Relaxed structures: amorphous Hf71Si17Al12 oxide

A learned potential made each cell by melting and quenching, and DFT then relaxed it at 0 K.

A cell of the glass, with its volume free (Al4Hf24O66Si6), relaxed in r2SCAN+rVV10:
100
Lattice="10.6862 0 0 0 10.6862 0 0 0 10.6862" pbc="T T T"
Hf 7.496 5.949 0.246
O 0.925 3.686 0.292
O 7.592 1.941 0.5
O 3.549 9.776 0.477
Hf 9.612 3.376 0.554
O 9.862 5.548 0.58
O 5.815 7.777 0.598
O 5.925 10.593 0.699
O 0.686 10.071 0.767
Hf 2.925 3.169 1.023
O 5.792 4.9 1.039
Si 7.267 0.548 1.294
O 8.443 10.147 1.389
O 1.49 6.707 1.462
O 2.265 1.298 1.56
O 4.693 2.25 1.571
O 10.103 1.977 1.881
O 8.316 4.226 2.025
O 4.059 6.659 2.009
Hf 4.103 0.306 2.135
Hf 6.417 3.306 2.072
O 9.786 7.963 2.122
Hf 1.099 8.617 2.063
O 7.53 6.712 2.166
O 2.9 4.226 2.628
O 6.827 1.179 2.722
Hf 9.403 5.952 2.668
Si 9.051 9.34 2.662
Hf 5.701 7.53 2.814
Hf 0.752 1.016 2.853
O 5.323 9.469 3.01
O 2.372 9.936 3.057
O 0.363 4.868 3.254
Hf 2.556 6.063 3.294
O 10.393 10.02 3.285
O 7.906 9.151 3.762
O 6.059 3.695 3.885
O 1.396 7.699 3.866
O 4.245 0.763 4.099
O 1.255 2.426 4.141
Hf 6.323 0.124 4.435
Si 0.921 3.959 4.492
O 3.858 7.275 4.461
O 9.188 6.435 4.597
O 6.407 7.235 4.66
O 8.027 1.115 5.024
Hf 2.582 8.994 5.028
O 2.095 4.963 5.099
Hf 8.108 7.994 5.63
O 2.041 0.191 5.729
Al 3.578 1.286 5.717
O 10.502 3.924 5.689
O 3.753 3.044 5.768
Hf 5.935 3.489 5.816
O 5.631 1.341 5.973
O 7.639 4.818 5.955
Al 9.363 5.243 6.03
O 6.773 9.602 6.027
O 9.388 9.684 6.114
Hf 5.042 7.265 6.224
O 4.283 9.235 6.22
Si 8.699 0.484 6.33
O 5.074 5.22 6.353
O 1.429 8.429 6.579
O 10.087 1.292 6.689
Hf 3.135 4.62 6.94
O 9.392 6.903 6.968
O 6.867 7.233 7.122
O 3.283 6.68 7.291
Hf 0.6 10.215 7.298
Hf 5.634 10.487 7.505
O 3.769 0.929 7.56
O 7.751 0.663 7.71
Hf 10.677 2.933 7.82
O 6.752 3.434 7.752
O 9.358 4.496 7.8
Hf 7.443 5.387 7.974
O 1.521 4.159 8.061
Al 2.145 7.726 8.223
O 4.199 3.548 8.311
Si 9.764 7.497 8.48
O 10.011 9.071 8.515
O 1.003 1.102 8.601
Si 4.174 2.023 8.723
O 2.032 9.439 8.737
O 0.554 6.832 8.849
O 5.337 9.155 8.869
O 5.655 1.368 9.071
Hf 7.522 2.259 9.08
O 9.559 2.365 9.429
O 6.011 5.941 9.384
O 8.525 6.873 9.357
O 2.842 7.102 9.818
O 3.225 1.796 10.003
O 7.865 4.189 9.993
Hf 1.959 0.132 10.14
Hf 1.255 5.675 10.426
O 3.123 4.752 10.524
Hf 4.461 6.229 10.646
Al 5.159 9.257 10.56

A cell of the glass, with its volume free (Al4Hf24O64Si5), relaxed in r2SCAN+rVV10:
97
Lattice="10.5632 0 0 0 10.5632 0 0 0 10.5632" pbc="T T T"
O 5.82 2.071 0.118
O 3.286 2.465 0.188
O 4.696 4.947 0.287
O 8.836 7.847 0.312
Hf 7.841 1.254 0.414
O 5.175 7.738 0.352
O 7.637 5.465 0.564
Hf 3.192 8.53 0.592
O 1.779 10.058 0.551
O 9.761 0.39 0.669
Al 6.135 9.153 0.767
O 8.421 3.127 1.006
O 4.626 10.034 1.205
O 0.77 2.456 1.425
O 2.103 4.764 1.475
Hf 4.488 1.559 1.639
O 0.203 7.007 1.708
O 6.809 0.909 2.128
Al 8.246 4.619 2.069
Hf 3.999 5.094 2.122
Al 8.901 7.992 2.078
Hf 0.624 0.233 2.161
O 7.127 8.777 2.214
O 3.221 7.163 2.263
O 2.647 1.08 2.507
O 9.952 4.411 2.604
O 4.708 3.331 2.747
Si 0.159 2.963 2.85
O 8.393 6.466 2.894
Hf 1.108 5.749 2.981
O 9.932 9.205 2.956
O 1.834 9.351 3.173
O 5.437 6.062 3.328
O 10.232 1.553 3.431
O 7.218 4.096 3.442
Hf 6.395 10.132 3.542
O 4.928 1.087 3.735
O 1.174 3.743 3.898
O 4.608 9.117 3.905
O 2.961 5.459 4.098
Hf 3.131 0.055 4.151
Hf 4.125 7.211 4.305
Al 0.537 8.707 4.272
Hf 7.213 5.949 4.374
Hf 5.734 2.93 4.605
O 0.876 6.991 4.559
O 7.898 10.083 4.724
O 2.041 1.554 5.095
O 6.238 7.413 5.363
O 1.494 9.801 5.519
O 4.122 3.441 5.568
Hf 2.166 3.613 5.61
O 8.995 5.501 5.582
O 9.822 8.423 5.61
O 6.145 1.404 5.924
O 8.547 2.671 5.911
O 6.711 4.508 5.921
Si 8.846 9.686 5.931
O 3.814 0.14 6.151
O 9.905 0.403 6.162
Si 1.021 0.811 6.19
Si 8.277 4.192 6.316
O 3.858 7.758 6.303
Hf 10.56 6.643 6.564
O 0.689 2.443 6.699
O 1.525 5.216 6.769
Si 5.102 0.755 6.966
O 7.897 9.115 7.109
Hf 5.875 7.991 7.244
Hf 2.804 9.258 7.317
O 1.537 7.663 7.428
Hf 9.457 2.012 7.635
O 1.529 0.282 7.736
O 5.447 9.863 7.659
O 9.03 4.187 7.775
O 4.64 1.842 8.052
Hf 2.808 6.205 8.254
O 4.783 6.463 8.303
O 9.621 6.899 8.31
O 9.353 0.169 8.58
O 7.056 7.466 8.784
O 2.875 4.28 8.919
O 6.481 4.38 9.023
Hf 8.621 8.855 9.073
O 8.086 2.233 9.172
O 3.326 8.91 9.153
O 0.365 2.252 9.296
Hf 4.758 3.227 9.443
O 0.119 8.815 9.461
Hf 0.573 0.187 9.617
Hf 8.437 4.125 9.756
Hf 6.075 6.164 9.988
O 10.424 4.86 10.127
O 2.129 6.841 10.071
O 7.213 9.954 10.208
Hf 0.067 6.907 10.257
Hf 1.514 3.535 10.398

A cell of the glass, with its volume free (Al4Hf24O66Si6), relaxed in r2SCAN+rVV10:
100
Lattice="10.9207 0 0 0 10.9207 0 0 0 10.9207" pbc="T T T"
O 0.075 5.309 0.038
Hf 6.197 5.434 0.02
O 1.785 7.307 0.153
Hf 7.009 1.816 0.276
O 3.33 9.408 0.306
O 5.121 7.144 0.395
O 5.917 10.712 0.365
O 8.532 3.207 0.687
Hf 9.132 9.742 0.783
O 8.434 0.722 1.239
O 10.092 8.021 1.417
Hf 1.922 10.674 1.381
Hf 10.105 1.837 1.534
Hf 3.45 7.646 1.497
Hf 3.901 2.795 1.629
O 5.104 4.549 1.615
Hf 0.476 6.499 1.575
O 10.797 10.794 1.566
O 5.654 1.863 1.75
O 7.34 6.03 1.733
O 3.533 0.726 2.019
Al 5.187 10.882 2.013
O 4.823 9.038 2.227
O 7.862 9.143 2.171
O 1.269 2.018 2.305
O 2.249 6.102 2.398
O 1.995 8.989 2.634
O 9.928 5.75 2.8
Hf 8.541 7.438 2.822
O 9.692 2.632 3.247
Hf 6.051 5.564 3.203
O 4.366 6.726 3.381
O 3.168 3.42 3.455
O 5.832 10.667 3.659
Si 1.648 2.732 3.759
O 6.845 7.257 3.989
O 0.967 4.21 4.074
Hf 9.737 4.284 4.223
Hf 5.378 8.65 4.156
Hf 2.954 5.402 4.335
Si 2.006 8.878 4.316
O 7.587 4.618 4.408
O 1.289 7.355 4.514
O 9.604 7.88 4.463
O 6.33 2.392 4.648
O 3.527 8.819 4.782
O 5.11 4.697 4.874
O 1.612 1.848 5.066
O 1.335 10.054 5.149
Si 6.426 3.824 5.329
Si 10.757 7.222 5.34
Hf 5.929 0.639 5.425
O 4.071 0.839 5.784
O 10.437 5.68 5.762
O 6.51 9.485 5.794
O 9.609 3.386 6.039
O 2.98 5.763 6.226
Hf 2.265 0.473 6.442
O 5.075 7.596 6.556
O 7.452 1.071 6.724
O 0.15 7.954 6.706
O 6.838 3.713 6.921
Al 8.555 2.443 7.095
Si 6.365 8.428 7.052
Al 10.279 4.571 7.269
O 7.446 7.262 7.41
O 9.671 1.152 7.724
O 9.101 9.147 7.719
O 4.272 3.292 7.942
Hf 3.89 6.595 7.889
Si 10.691 8.922 7.897
O 1.641 1.775 8.017
O 0.786 10.16 7.983
O 3.356 10.531 7.965
O 0.855 4.365 8.245
O 2.112 7.631 8.241
Hf 8.101 10.844 8.316
O 9.035 3.573 8.394
Al 5.805 3.926 8.42
O 6.426 9.471 8.359
O 9.98 5.901 8.47
Hf 2.616 3.374 8.906
O 5.525 5.642 8.882
Hf 8.624 7.322 8.961
O 4.338 8.246 9.124
Hf 0.148 0.982 9.172
Hf 2.584 9.379 9.239
O 2.87 5.386 9.298
Hf 1.036 6.278 9.305
O 10.651 8.104 9.337
O 7.141 1.228 9.366
O 9.518 10.687 9.878
O 6.232 3.534 10.134
Hf 9.474 4.208 10.177
O 8.06 5.737 10.16
O 7.765 8.538 10.406
Hf 5.732 8.956 10.383
O 1.523 10.892 10.357
O 10.754 2.459 10.539
O 3.075 2.882 10.79
